Relaxed structures from a DFT study of interstitial C at the Si core of the basal 90° Shockley partial in SiC (P63mc)

They can include metastable forms and reference structures, such as a clean host or a free molecule. Learned potentials proposed many of the starting structures, and made any amorphous part.

The defect in the dipole's cell (C449Si448, charge -2), relaxed in r2SCAN:
897
Lattice="19.5527 -20.1928 -1.5565 17.7566 20.1928 1.5522 0 0 12.3107" pbc="T T T"
Si 8.979 -2.387 -0.184
C 8.894 -5.503 -0.064
C 17.569 -17.972 -0.019
Si 19.357 -17.347 -0.012
C 19.448 -15.452 -0.013
Si 15.924 -14.808 -0.014
Si 21.235 -14.825 -0.012
C 15.965 -12.913 -0.013
C 21.281 -12.922 -0.013
Si 14.198 -12.286 -0.017
Si 19.507 -12.291 -0.013
Si 24.852 -12.307 -0.019
C 14.204 -10.407 -0.017
C 19.522 -10.397 -0.011
C 24.868 -10.397 -0.013
Si 12.429 -9.796 -0.02
Si 17.743 -9.769 -0.012
Si 28.435 -9.762 -0.016
Si 23.088 -9.749 -0.01
C 12.415 -7.918 -0.022
C 17.726 -7.875 -0.009
C 23.085 -7.839 -0.006
C 28.45 -7.84 -0.012
Si 8.887 -7.353 -0.038
Si 14.176 -7.287 -0.013
Si 19.497 -7.238 -0.006
Si 24.872 -7.185 -0.005
Si 30.247 -7.223 -0.01
C 14.136 -5.408 -0.006
C 19.444 -5.349 0
C 24.854 -5.276 0.001
C 30.286 -5.33 -0.007
Si 10.65 -4.889 -0.019
Si 5.413 -4.811 -0.022
Si 15.882 -4.75 -0.001
Si 21.214 -4.698 0.001
Si 32.097 -4.708 -0.007
Si 26.66 -4.598 0.009
C 10.657 -3.057 -0.006
C 5.496 -2.925 -0.018
C 15.78 -2.858 0.01
C 21.09 -2.806 0.008
C 32.2 -2.811 -0.006
C 26.639 -2.674 0.026
Si 13.995 -2.256 0.009
Si 3.795 -2.237 0.011
Si 19.273 -2.194 0.01
Si 30.409 -2.154 -0.025
Si 24.709 -2.074 0.007
C 13.788 -0.368 0.035
C 19.036 -0.31 0.023
C 36.007 -0.308 -0.005
C 24.221 -0.225 0.01
Si 17.235 0.31 0.026
C 4.06 -0.345 0.072
Si 5.933 0.244 0.123
Si 11.994 0.227 0.076
Si 27.074 0.577 0.456
Si 9.408 0.203 1.204
C 8.077 -3.027 1.363
C 8.966 2.094 1.415
C 20.229 -17.982 1.53
Si 22.034 -17.363 1.535
C 22.116 -15.466 1.528
C 16.8 -15.439 1.523
Si 23.915 -14.85 1.522
Si 18.575 -14.814 1.525
C 13.321 -12.888 1.523
C 18.62 -12.915 1.526
C 23.952 -12.939 1.522
Si 16.852 -12.287 1.524
Si 22.176 -12.294 1.525
C 11.549 -10.409 1.52
C 16.86 -10.401 1.525
C 22.193 -10.393 1.528
C 27.541 -10.412 1.523
Si 9.773 -9.806 1.516
Si 15.084 -9.781 1.523
Si 20.411 -9.76 1.529
Si 25.763 -9.75 1.526
C 9.768 -7.94 1.508
C 15.067 -7.896 1.525
C 20.398 -7.859 1.532
C 25.769 -7.832 1.532
Si 11.534 -7.327 1.523
Si 16.83 -7.259 1.53
Si 22.178 -7.216 1.533
Si 27.559 -7.187 1.531
C 6.261 -5.453 1.515
C 11.514 -5.465 1.529
C 16.78 -5.372 1.537
C 22.133 -5.322 1.538
C 27.574 -5.28 1.538
Si 8.034 -4.876 1.457
Si 13.248 -4.79 1.532
Si 18.537 -4.724 1.54
Si 23.915 -4.656 1.534
Si 29.401 -4.668 1.534
C 2.896 -2.87 1.541
C 13.172 -2.898 1.546
C 23.802 -2.763 1.534
C 29.478 -2.779 1.538
Si 6.377 -2.357 1.527
Si 11.401 -2.313 1.529
Si 21.96 -2.163 1.544
Si 33.128 -2.183 1.535
Si 27.68 -2.099 1.545
C 1.35 -0.318 1.549
C 33.358 -0.291 1.515
Si 35.152 0.328 1.529
Si 29.937 0.367 1.54
Si 25.034 0.573 1.492
C 30.069 2.268 1.539
Si 5.177 2.797 1.545
Si 10.751 2.755 1.518
Si 31.836 2.874 1.538
C 5.245 4.697 1.536
C 10.685 4.657 1.533
C 16.064 4.71 1.548
C 21.385 4.76 1.548
C 31.91 4.768 1.537
C 26.64 4.884 1.545
Si 7.053 5.308 1.51
Si 12.467 5.312 1.543
Si 17.835 5.355 1.548
Si 23.136 5.42 1.547
Si 28.413 5.453 1.534
C 7.076 7.228 1.527
C 12.443 7.221 1.543
C 17.796 7.25 1.545
C 23.11 7.299 1.542
C 28.42 7.324 1.532
Si 10.654 7.851 1.539
Si 16.012 7.867 1.545
Si 21.337 7.893 1.543
Si 26.646 7.917 1.532
C 10.66 9.764 1.543
C 16.008 9.76 1.545
C 21.326 9.772 1.541
C 26.643 9.782 1.529
Si 14.231 10.397 1.545
Si 19.557 10.398 1.543
Si 24.868 10.386 1.535
C 14.257 12.3 1.547
C 19.574 12.288 1.544
C 24.868 12.255 1.533
Si 16.043 12.926 1.547
Si 21.349 12.901 1.541
C 16.104 14.818 1.55
C 21.394 14.783 1.542
Si 17.896 15.449 1.55
C 18.42 -2.831 1.55
Si 16.618 -2.217 1.553
C 11.157 -0.423 1.596
C 16.392 -0.332 1.576
C 21.678 -0.284 1.563
C 28.176 -0.266 1.626
Si 3.152 0.302 1.567
Si 14.572 0.282 1.593
Si 19.89 0.331 1.561
C 3.351 2.194 1.55
C 14.379 2.175 1.557
C 19.711 2.224 1.554
C 24.859 2.432 1.55
Si 16.151 2.82 1.555
Si 21.456 2.872 1.551
Si 26.613 3.034 1.566
C 18.013 17.344 1.556
Si 16.259 17.99 1.553
C 6.748 -0.522 1.76
C 8.28 -0.527 2.474
Si 8.813 -2.358 2.907
Si 8.886 -7.339 3.043
C 8.883 -5.478 3.019
Si 10.623 -4.833 3.05
C 26.581 -2.695 3.032
Si 7.938 2.718 2.974
C 7.951 4.64 3.028
C 17.576 -17.969 3.062
Si 19.36 -17.344 3.068
C 19.449 -15.45 3.065
Si 15.941 -14.789 3.062
Si 21.235 -14.823 3.066
C 15.975 -12.9 3.064
C 21.28 -12.92 3.065
Si 14.204 -12.283 3.062
Si 19.507 -12.29 3.066
Si 24.853 -12.31 3.059
C 14.207 -10.406 3.062
C 19.521 -10.396 3.067
C 24.868 -10.399 3.065
Si 12.432 -9.798 3.059
Si 17.742 -9.769 3.066
Si 23.087 -9.752 3.068
Si 28.436 -9.762 3.064
C 12.421 -7.927 3.057
C 17.725 -7.875 3.069
C 23.082 -7.842 3.072
C 28.45 -7.839 3.072
Si 14.178 -7.288 3.063
Si 19.497 -7.239 3.072
Si 24.866 -7.191 3.071
Si 30.243 -7.211 3.077
C 14.139 -5.409 3.067
C 19.446 -5.349 3.078
C 24.841 -5.284 3.073
C 30.277 -5.302 3.088
Si 5.413 -4.816 3.064
Si 15.881 -4.749 3.076
Si 21.215 -4.699 3.079
Si 32.1 -4.706 3.076
Si 26.636 -4.617 3.057
C 5.501 -2.938 3.073
C 10.58 -2.938 3.059
C 15.775 -2.855 3.087
C 21.098 -2.806 3.088
C 32.2 -2.817 3.082
Si 13.985 -2.25 3.091
Si 3.789 -2.247 3.081
Si 19.28 -2.196 3.09
Si 24.69 -2.099 3.053
Si 30.426 -2.11 3.078
C 13.699 -0.369 3.147
C 3.974 -0.349 3.111
C 19.06 -0.312 3.103
C 30.793 -0.262 3.069
C 36.016 -0.307 3.072
C 24.358 -0.221 3.066
Si 5.766 0.241 3.147
Si 0.506 0.318 3.091
Si 17.256 0.31 3.104
Si 32.537 0.343 3.074
Si 22.547 0.366 3.085
C 6.066 2.131 3.068
C 11.66 2.117 3.09
C 17.066 2.203 3.093
C 32.704 2.243 3.071
C 22.334 2.257 3.094
C 27.482 2.423 3.081
Si 13.451 2.78 3.095
Si 18.823 2.843 3.092
Si 34.473 2.858 3.073
Si 24.047 2.953 3.104
Si 29.256 2.966 3.073
C 13.374 4.677 3.084
C 18.735 4.732 3.087
C 24.013 4.827 3.097
C 29.286 4.844 3.065
Si 9.756 5.277 3.067
Si 15.155 5.332 3.087
Si 20.496 5.377 3.087
Si 31.055 5.422 3.074
Si 25.768 5.471 3.082
C 9.757 7.204 3.077
C 15.121 7.234 3.084
C 20.459 7.267 3.083
C 25.759 7.335 3.075
Si 7.977 7.863 3.07
Si 13.333 7.855 3.084
Si 18.681 7.879 3.083
Si 23.987 7.915 3.08
Si 29.306 7.916 3.072
C 13.335 9.757 3.084
C 18.672 9.766 3.082
C 23.98 9.782 3.076
Si 11.557 10.41 3.085
Si 16.899 10.397 3.083
Si 22.21 10.396 3.079
C 11.579 12.324 3.091
C 16.923 12.293 3.085
C 22.218 12.276 3.079
Si 13.373 12.941 3.087
Si 18.702 12.918 3.084
Si 23.993 12.871 3.072
C 13.428 14.835 3.09
C 18.76 14.807 3.086
Si 20.543 15.429 3.084
Si 15.23 15.462 3.09
C 15.345 17.358 3.093
Si 18.916 17.978 3.095
Si 11.822 0.217 3.192
Si 27.872 0.597 3.244
Si 8.341 0.213 4.296
C 8.062 -3.006 4.497
C 8.793 2.08 4.505
C 20.226 -17.98 4.608
Si 22.03 -17.36 4.612
C 22.114 -15.464 4.604
C 16.801 -15.438 4.602
Si 18.576 -14.814 4.606
Si 23.914 -14.849 4.598
C 13.322 -12.886 4.601
C 18.621 -12.915 4.605
C 23.951 -12.938 4.598
Si 16.852 -12.287 4.605
Si 22.176 -12.294 4.603
C 11.55 -10.409 4.599
C 16.86 -10.4 4.606
C 22.192 -10.393 4.606
C 27.54 -10.412 4.6
Si 9.774 -9.808 4.593
Si 15.084 -9.781 4.603
Si 20.411 -9.76 4.607
Si 25.763 -9.749 4.604
C 9.769 -7.942 4.581
C 15.066 -7.894 4.604
C 20.399 -7.858 4.611
C 25.767 -7.829 4.61
Si 11.532 -7.325 4.588
Si 16.829 -7.259 4.609
Si 22.179 -7.216 4.612
Si 27.554 -7.176 4.608
C 6.262 -5.459 4.597
C 11.512 -5.459 4.583
C 16.779 -5.373 4.614
C 22.137 -5.319 4.617
C 27.548 -5.25 4.612
Si 8.025 -4.867 4.556
Si 13.254 -4.801 4.606
Si 18.536 -4.726 4.617
Si 23.92 -4.653 4.617
Si 29.353 -4.601 4.61
C 2.899 -2.864 4.622
C 13.186 -2.92 4.618
C 18.419 -2.834 4.625
C 23.829 -2.748 4.623
C 29.359 -2.633 4.607
Si 11.42 -2.366 4.629
Si 6.38 -2.298 4.61
Si 16.62 -2.219 4.626
Si 21.975 -2.165 4.627
Si 33.145 -2.183 4.609
Si 27.395 -2.055 4.605
C 1.362 -0.318 4.644
C 16.405 -0.333 4.635
C 21.737 -0.284 4.641
C 33.396 -0.295 4.601
C 26.887 -0.227 4.578
Si 14.597 0.284 4.647
Si 19.917 0.33 4.638
Si 35.168 0.33 4.612
Si 25.157 0.415 4.631
Si 29.875 0.565 4.576
C 3.364 2.189 4.635
C 14.394 2.177 4.629
C 19.716 2.222 4.632
C 24.942 2.308 4.622
C 30.137 2.419 4.601
Si 10.681 2.682 4.602
Si 5.197 2.782 4.629
Si 16.159 2.823 4.629
Si 21.461 2.867 4.632
Si 31.88 2.927 4.607
Si 26.642 3.019 4.611
C 10.652 4.616 4.613
C 5.252 4.687 4.616
C 16.067 4.712 4.625
C 21.385 4.757 4.626
C 31.937 4.807 4.612
C 26.645 4.875 4.613
Si 7.06 5.294 4.589
Si 12.45 5.292 4.62
Si 17.837 5.356 4.624
Si 23.134 5.425 4.627
Si 28.419 5.454 4.611
C 7.078 7.22 4.606
C 12.434 7.21 4.62
C 17.796 7.251 4.622
C 23.108 7.302 4.621
C 28.421 7.326 4.612
Si 10.651 7.851 4.617
Si 16.013 7.868 4.622
Si 21.336 7.895 4.621
Si 26.647 7.923 4.613
C 10.659 9.763 4.621
C 16.009 9.761 4.622
C 21.325 9.773 4.619
C 26.643 9.785 4.609
Si 14.232 10.398 4.622
Si 19.557 10.398 4.621
Si 24.869 10.391 4.613
C 14.259 12.3 4.624
C 19.574 12.288 4.622
C 24.869 12.262 4.61
Si 16.045 12.926 4.624
Si 21.348 12.901 4.62
C 16.107 14.818 4.626
C 21.393 14.782 4.621
Si 17.898 15.449 4.627
C 18.017 17.346 4.633
Si 16.264 17.99 4.631
C 6.596 -0.402 4.689
Si 3.178 0.298 4.668
C 11.027 -0.536 4.84
C 9.485 -0.555 5.515
Si 27.861 0.617 5.902
Si 8.978 -2.387 5.972
C 17.57 -17.971 6.145
Si 19.358 -17.347 6.149
C 19.448 -15.452 6.146
Si 15.926 -14.807 6.139
Si 21.235 -14.825 6.145
C 15.966 -12.912 6.141
C 21.281 -12.922 6.144
Si 14.199 -12.285 6.141
Si 19.507 -12.291 6.144
Si 24.851 -12.307 6.137
C 14.204 -10.407 6.142
C 19.522 -10.397 6.146
C 24.867 -10.397 6.143
Si 12.429 -9.796 6.138
Si 17.743 -9.77 6.146
Si 23.086 -9.751 6.146
Si 28.435 -9.759 6.14
C 12.415 -7.918 6.135
C 17.726 -7.875 6.148
C 23.082 -7.842 6.15
C 28.448 -7.833 6.145
Si 8.887 -7.353 6.118
Si 14.176 -7.287 6.144
Si 30.242 -7.208 6.139
C 8.894 -5.503 6.092
C 14.136 -5.408 6.149
C 30.275 -5.297 6.134
Si 10.649 -4.888 6.137
Si 5.413 -4.811 6.134
Si 32.098 -4.703 6.143
C 10.657 -3.057 6.149
C 5.496 -2.924 6.138
C 32.198 -2.814 6.136
Si 30.424 -2.102 6.132
C 30.8 -0.252 6.094
Si 32.543 0.347 6.126
C 11.686 2.118 6.145
C 32.706 2.246 6.145
C 27.487 2.434 6.134
Si 7.949 2.722 6.093
Si 29.26 2.97 6.134
C 7.955 4.643 6.127
Si 9.756 5.281 6.147
Si 31.058 5.424 6.15
Si 7.976 7.864 6.148
Si 19.497 -7.239 6.15
Si 24.866 -7.189 6.15
C 19.445 -5.35 6.155
C 24.841 -5.282 6.157
Si 15.882 -4.751 6.154
Si 21.214 -4.7 6.157
Si 26.636 -4.612 6.165
C 15.779 -2.859 6.164
C 21.095 -2.808 6.161
C 26.582 -2.693 6.183
Si 13.995 -2.257 6.164
Si 3.794 -2.237 6.167
Si 19.277 -2.197 6.163
Si 24.698 -2.1 6.191
C 13.785 -0.369 6.189
C 4.058 -0.345 6.228
C 19.053 -0.313 6.169
C 36.011 -0.307 6.158
C 24.413 -0.221 6.229
Si 11.993 0.226 6.23
Si 0.495 0.32 6.172
Si 17.244 0.309 6.176
Si 22.578 0.364 6.193
C 6.096 2.14 6.185
C 17.062 2.202 6.17
C 22.347 2.253 6.167
Si 13.463 2.792 6.158
Si 18.821 2.842 6.168
Si 24.07 2.93 6.159
Si 34.474 2.859 6.154
C 13.379 4.684 6.159
C 18.733 4.731 6.164
C 24.021 4.81 6.154
C 29.29 4.847 6.154
Si 15.157 5.336 6.161
Si 20.495 5.376 6.162
Si 25.773 5.463 6.152
C 9.757 7.206 6.154
C 15.122 7.236 6.16
C 20.457 7.267 6.16
C 25.76 7.33 6.152
Si 13.333 7.855 6.158
Si 18.681 7.879 6.161
Si 23.989 7.915 6.156
Si 29.306 7.916 6.152
C 13.335 9.757 6.159
C 18.672 9.766 6.161
C 23.981 9.782 6.153
Si 11.557 10.409 6.16
Si 16.899 10.397 6.161
Si 22.21 10.396 6.157
C 11.582 12.322 6.164
C 16.924 12.294 6.163
C 22.219 12.275 6.157
Si 13.376 12.94 6.164
Si 18.702 12.919 6.162
Si 23.994 12.868 6.151
C 13.432 14.831 6.166
C 18.761 14.808 6.165
Si 20.544 15.431 6.164
Si 15.234 15.46 6.166
C 15.354 17.354 6.169
Si 18.919 17.979 6.176
Si 5.932 0.244 6.279
Si 9.407 0.203 7.359
C 8.076 -3.027 7.519
C 28.195 -0.253 7.459
Si 8.034 -4.877 7.612
Si 29.953 0.369 7.618
C 8.966 2.094 7.57
C 20.228 -17.983 7.689
Si 22.033 -17.364 7.693
C 22.115 -15.467 7.685
C 16.791 -15.445 7.68
Si 23.915 -14.85 7.678
Si 18.569 -14.817 7.682
C 13.317 -12.9 7.677
C 18.617 -12.918 7.682
C 23.952 -12.939 7.678
Si 16.847 -12.293 7.681
Si 22.176 -12.294 7.682
C 11.549 -10.414 7.677
C 16.859 -10.405 7.683
C 22.193 -10.393 7.685
C 27.541 -10.411 7.678
Si 9.774 -9.809 7.673
Si 15.084 -9.783 7.681
Si 20.411 -9.76 7.685
Si 25.763 -9.748 7.682
C 9.768 -7.941 7.664
C 15.067 -7.897 7.681
C 20.399 -7.86 7.689
C 25.769 -7.828 7.688
Si 11.534 -7.328 7.679
Si 16.829 -7.259 7.687
Si 22.178 -7.217 7.69
Si 27.556 -7.177 7.689
C 6.261 -5.454 7.671
C 11.514 -5.465 7.685
C 16.779 -5.373 7.692
C 22.132 -5.323 7.695
C 27.567 -5.259 7.694
Si 13.248 -4.79 7.687
Si 18.536 -4.725 7.695
Si 23.912 -4.657 7.699
Si 29.398 -4.656 7.689
C 2.896 -2.87 7.697
C 13.172 -2.898 7.702
C 18.419 -2.832 7.702
C 23.798 -2.764 7.707
C 29.472 -2.767 7.683
Si 6.377 -2.357 7.683
Si 11.401 -2.313 7.684
Si 16.618 -2.218 7.705
Si 21.96 -2.165 7.704
Si 33.128 -2.182 7.684
Si 27.68 -2.069 7.652
C 1.349 -0.318 7.709
C 16.391 -0.333 7.723
C 21.694 -0.286 7.704
C 33.365 -0.29 7.689
Si 3.152 0.302 7.724
Si 14.572 0.282 7.745
Si 19.899 0.331 7.703
Si 35.155 0.328 7.698
C 3.351 2.194 7.707
C 14.378 2.175 7.71
C 19.716 2.224 7.704
C 30.07 2.274 7.669
C 24.9 2.381 7.713
Si 5.177 2.797 7.701
Si 10.75 2.755 7.674
Si 16.15 2.82 7.707
Si 21.462 2.87 7.703
Si 31.838 2.877 7.679
Si 26.633 3.023 7.671
C 5.245 4.697 7.692
C 10.685 4.657 7.689
C 16.063 4.71 7.702
C 21.386 4.758 7.699
C 31.912 4.77 7.687
C 26.647 4.875 7.687
Si 7.053 5.308 7.665
Si 12.467 5.313 7.698
Si 17.834 5.355 7.701
Si 23.139 5.415 7.695
Si 28.417 5.453 7.689
C 7.075 7.228 7.683
C 12.442 7.221 7.698
C 17.795 7.251 7.7
C 23.111 7.295 7.693
C 28.421 7.324 7.692
Si 10.653 7.851 7.694
Si 16.012 7.867 7.7
Si 21.338 7.892 7.697
Si 26.647 7.916 7.693
C 10.658 9.765 7.697
C 16.008 9.76 7.7
C 21.327 9.771 7.696
C 26.643 9.781 7.687
Si 14.231 10.397 7.7
Si 19.558 10.398 7.699
Si 24.868 10.387 7.691
C 14.259 12.299 7.702
C 19.575 12.288 7.7
C 24.869 12.255 7.688
Si 16.045 12.926 7.702
Si 21.349 12.901 7.697
C 16.106 14.817 7.705
C 21.394 14.783 7.698
Si 17.897 15.448 7.705
C 18.015 17.344 7.711
Si 16.263 17.99 7.709
C 11.157 -0.423 7.751
C 6.748 -0.522 7.915
Si 25.14 0.527 7.85
C 8.281 -0.527 8.63
Si 27.335 0.529 8.855
Si 8.813 -2.358 9.063
Si 7.939 2.719 9.129
C 17.56 -17.974 9.218
Si 19.351 -17.348 9.223
C 19.444 -15.453 9.221
Si 15.921 -14.81 9.218
Si 21.232 -14.825 9.221
C 15.964 -12.915 9.219
C 21.279 -12.921 9.22
Si 14.197 -12.293 9.218
Si 19.505 -12.292 9.221
Si 24.853 -12.309 9.214
C 14.205 -10.413 9.218
C 19.521 -10.398 9.223
C 24.869 -10.398 9.22
Si 12.432 -9.801 9.215
Si 17.742 -9.771 9.222
Si 28.435 -9.76 9.219
Si 23.089 -9.749 9.223
C 12.422 -7.929 9.213
C 17.725 -7.876 9.225
C 23.086 -7.838 9.228
C 28.449 -7.838 9.224
Si 8.886 -7.341 9.198
Si 14.178 -7.288 9.218
Si 19.496 -7.239 9.228
Si 24.873 -7.182 9.228
Si 30.246 -7.219 9.225
C 8.883 -5.479 9.175
C 14.139 -5.409 9.222
C 19.445 -5.349 9.233
C 24.852 -5.27 9.233
C 30.284 -5.323 9.228
Si 5.413 -4.817 9.22
Si 10.623 -4.833 9.205
Si 15.881 -4.748 9.231
Si 21.214 -4.699 9.236
Si 32.097 -4.706 9.225
Si 26.65 -4.574 9.226
C 5.501 -2.939 9.229
C 10.58 -2.937 9.214
C 15.775 -2.854 9.241
C 21.093 -2.807 9.242
C 32.199 -2.812 9.224
C 26.605 -2.619 9.193
Si 3.789 -2.247 9.237
Si 13.985 -2.25 9.246
Si 19.276 -2.195 9.242
Si 24.686 -2.085 9.241
Si 30.407 -2.147 9.24
C 19.045 -0.311 9.24
C 30.706 -0.26 9.209
C 36.013 -0.308 9.238
Si 17.248 0.31 9.249
Si 32.498 0.341 9.222
C 6.067 2.131 9.224
C 11.66 2.117 9.245
C 17.063 2.204 9.243
C 32.674 2.237 9.227
C 22.325 2.258 9.246
C 27.475 2.375 9.184
Si 13.451 2.78 9.25
Si 18.819 2.844 9.241
Si 29.232 2.93 9.208
Si 34.455 2.853 9.231
C 7.951 4.64 9.183
C 13.374 4.678 9.239
C 18.734 4.732 9.239
C 24.012 4.823 9.239
C 29.28 4.811 9.221
Si 9.756 5.277 9.223
Si 15.155 5.332 9.241
Si 20.495 5.378 9.237
Si 25.776 5.441 9.238
Si 31.046 5.406 9.227
C 9.756 7.204 9.232
C 15.121 7.235 9.239
C 20.458 7.268 9.236
C 25.763 7.315 9.234
Si 7.977 7.864 9.226
Si 13.333 7.856 9.239
Si 18.681 7.879 9.237
Si 23.99 7.907 9.233
Si 29.304 7.909 9.231
C 13.335 9.758 9.239
C 18.672 9.766 9.238
C 23.983 9.776 9.23
Si 11.556 10.412 9.235
Si 16.899 10.397 9.239
Si 22.212 10.393 9.234
C 11.578 12.327 9.236
C 16.923 12.293 9.241
C 22.219 12.274 9.235
Si 13.373 12.942 9.239
Si 18.702 12.918 9.24
Si 23.993 12.87 9.227
C 13.427 14.836 9.241
C 18.76 14.807 9.242
Si 20.543 15.428 9.24
Si 15.23 15.462 9.242
C 15.345 17.358 9.245
C 13.7 -0.368 9.301
C 3.976 -0.349 9.267
C 24.244 -0.238 9.281
Si 5.767 0.24 9.303
Si 11.822 0.217 9.346
Si 0.504 0.317 9.252
Si 22.49 0.362 9.259
Si 24.044 2.952 9.252
Si 18.916 17.978 9.251
C 28.077 -0.205 10.364
Si 8.342 0.213 10.451
Si 9.774 -9.81 10.746
C 9.769 -7.944 10.736
Si 11.533 -7.325 10.742
C 11.513 -5.459 10.738
Si 8.025 -4.868 10.711
C 8.062 -3.006 10.652
Si 27.542 -1.965 10.739
Si 29.809 0.411 10.714
C 8.794 2.08 10.66
Si 7.06 5.294 10.745
C 20.224 -17.981 10.761
Si 22.029 -17.361 10.765
C 22.114 -15.465 10.758
C 16.79 -15.446 10.757
Si 18.569 -14.818 10.759
Si 23.914 -14.849 10.753
C 13.315 -12.902 10.757
C 18.617 -12.918 10.76
C 23.951 -12.938 10.753
Si 16.847 -12.293 10.758
Si 22.176 -12.293 10.758
C 11.549 -10.415 10.752
C 16.859 -10.405 10.76
C 22.193 -10.392 10.761
C 27.54 -10.413 10.754
Si 15.083 -9.782 10.757
Si 20.412 -9.759 10.762
Si 25.764 -9.748 10.759
C 15.066 -7.895 10.759
C 20.4 -7.858 10.766
C 25.769 -7.828 10.765
Si 16.829 -7.258 10.763
Si 22.18 -7.213 10.767
Si 27.555 -7.172 10.762
C 6.262 -5.46 10.752
C 16.779 -5.372 10.769
C 22.138 -5.318 10.773
C 27.563 -5.25 10.766
Si 13.254 -4.801 10.761
Si 18.536 -4.724 10.773
Si 23.924 -4.651 10.776
Si 29.388 -4.644 10.77
C 2.898 -2.865 10.777
C 13.187 -2.92 10.774
C 18.418 -2.831 10.78
C 23.822 -2.757 10.782
C 29.44 -2.762 10.771
Si 11.421 -2.366 10.785
Si 6.381 -2.298 10.765
Si 16.619 -2.217 10.781
Si 21.961 -2.158 10.782
Si 33.131 -2.189 10.764
C 6.597 -0.402 10.845
C 1.365 -0.319 10.799
C 16.404 -0.331 10.789
C 21.644 -0.285 10.786
C 33.35 -0.296 10.759
Si 3.179 0.297 10.824
Si 14.597 0.285 10.802
Si 19.871 0.331 10.787
Si 35.145 0.326 10.769
Si 25.06 0.455 10.802
C 3.365 2.188 10.791
C 14.394 2.178 10.784
C 19.701 2.225 10.783
C 24.887 2.342 10.783
C 30.043 2.293 10.761
Si 10.682 2.683 10.757
Si 5.198 2.782 10.784
Si 16.158 2.823 10.783
Si 21.445 2.874 10.78
Si 26.641 2.92 10.774
Si 31.819 2.878 10.764
C 10.652 4.616 10.768
C 5.253 4.687 10.772
C 16.068 4.712 10.779
C 21.38 4.762 10.777
C 26.65 4.811 10.771
C 31.906 4.768 10.768
Si 12.45 5.292 10.775
Si 17.837 5.356 10.779
Si 23.13 5.428 10.773
Si 28.412 5.422 10.768
C 7.079 7.221 10.76
C 12.435 7.21 10.775
C 17.797 7.251 10.777
C 23.106 7.303 10.771
C 28.419 7.303 10.768
Si 10.652 7.852 10.771
Si 16.013 7.867 10.777
Si 21.335 7.895 10.774
Si 26.648 7.912 10.767
C 10.659 9.765 10.774
C 16.009 9.761 10.777
C 21.325 9.773 10.774
C 26.645 9.777 10.763
Si 14.232 10.398 10.777
Si 19.557 10.398 10.776
Si 24.87 10.386 10.768
C 14.258 12.301 10.779
C 19.574 12.288 10.778
C 24.87 12.258 10.765
Si 16.044 12.927 10.779
Si 21.348 12.899 10.775
C 16.105 14.819 10.781
C 21.393 14.78 10.777
Si 17.897 15.449 10.782
C 18.014 17.346 10.789
Si 16.26 17.99 10.786
C 11.028 -0.536 10.995
C 26.738 -0.133 11.141
C 9.486 -0.555 11.67
Si 7.95 2.722 12.248
C 30.675 -0.261 12.26
Si 0.493 0.319 12.323
Si 32.485 0.342 12.287
Si 22.477 0.365 12.319
C 6.098 2.14 12.34
C 11.687 2.118 12.301
C 17.059 2.203 12.327
C 32.673 2.235 12.301
C 22.314 2.261 12.317
Si 13.464 2.792 12.314
Si 18.816 2.843 12.325
Si 29.224 2.919 12.322
Si 34.454 2.852 12.307
Si 24.029 2.965 12.307
C 7.955 4.643 12.282
C 13.379 4.684 12.315
C 18.733 4.732 12.32
C 24.007 4.832 12.308
C 29.277 4.805 12.311
Si 9.757 5.281 12.302
Si 15.158 5.335 12.316
Si 20.494 5.378 12.318
Si 25.773 5.445 12.303
Si 31.043 5.403 12.308
C 9.758 7.206 12.309
C 15.123 7.236 12.316
C 20.458 7.268 12.315
C 25.762 7.318 12.302
Si 7.977 7.864 12.303
Si 13.334 7.854 12.313
Si 18.681 7.879 12.317
Si 23.989 7.908 12.309
Si 29.304 7.909 12.305
C 13.336 9.756 12.314
C 18.671 9.766 12.316
C 23.982 9.777 12.308
Si 11.558 10.407 12.314
Si 16.899 10.397 12.317
Si 22.211 10.393 12.312
C 11.582 12.316 12.318
C 16.922 12.294 12.318
C 22.219 12.274 12.312
Si 13.374 12.94 12.319
Si 18.702 12.919 12.317
Si 23.994 12.867 12.306
C 13.429 14.835 12.321
C 18.76 14.808 12.32
Si 20.543 15.431 12.318
Si 15.231 15.461 12.321
C 15.346 17.357 12.324
Si 18.918 17.979 12.331
C 27.466 2.374 12.37
